Relaxed crystal structures

Sr2Ga2GeO7 (P21), relaxed in r2SCAN:
{"group": "P2_1", "cell": {"a": 5.386, "b": 8.054, "c": 8.064, "beta": 90.7}, "sites": [["Sr", "2a", 0.002, 0, 0.4008], ["Sr", "2a", 0.0182, 0.3204, 0.0748], ["Ga", "2a", 0.4725, 0.5223, 0.8952], ["Ga", "2a", 0.4978, 0.6669, 0.2522], ["Ge", "2a", 0.4601, 0.809, 0.6085], ["O", "2a", 0.1967, 0.0236, 0.1121], ["O", "2a", 0.2208, 0.3059, 0.3923], ["O", "2a", 0.3024, 0.3344, 0.8209], ["O", "2a", 0.3063, 0.5758, 0.0881], ["O", "2a", 0.3017, 0.7463, 0.4237], ["O", "2a", 0.3126, 0.0013, 0.6479], ["O", "2a", 0.3204, 0.6792, 0.7558]]}

K2Ga2Sb2O7 (P-3m1), relaxed in r2SCAN:
{"group": "P-3m1", "cell": {"a": 5.744, "c": 8.241}, "sites": [["K", "2d", "1/3", "2/3", 0.4097], ["Ga", "2c", 0, 0, 0.2169], ["Sb", "2d", "1/3", "2/3", 0.8365], ["O", "1a", 0, 0, 0], ["O", "6i", 0.1725, 0.8275, 0.7011]]}

K2Ga2Sb2O7 (P-3), relaxed in r2SCAN:
{"group": "P-3", "cell": {"a": 5.728, "c": 8.274}, "sites": [["K", "2d", "1/3", "2/3", 0.4125], ["Ga", "2c", 0, 0, 0.2161], ["Sb", "2d", "1/3", "2/3", 0.8374], ["O", "1a", 0, 0, 0], ["O", "6g", 0.2044, 0.8594, 0.703]]}

NaPtGaO4 (Imma), relaxed in r2SCAN:
{"group": "Imma", "cell": {"a": 5.972, "b": 6.298, "c": 8.752}, "sites": [["Na", "4e", 0, 0.25, 0.6391], ["Pt", "4a", 0, 0, 0], ["Ga", "4c", 0.25, 0.25, 0.25], ["O", "8h", 0, 0.0416, 0.2309], ["O", "8i", 0.2145, 0.25, 0.0188]]}

NaPtGaO4 (Imma), relaxed in r2SCAN:
{"group": "Imma", "cell": {"a": 5.772, "b": 6.313, "c": 8.549}, "sites": [["Ga", "4e", 0, 0.25, 0.6551], ["Pt", "4a", 0, 0, 0], ["Na", "4c", 0.25, 0.25, 0.25], ["O", "8h", 0, 0.9937, 0.2363], ["O", "8i", 0.229, 0.25, 0.9863]]}
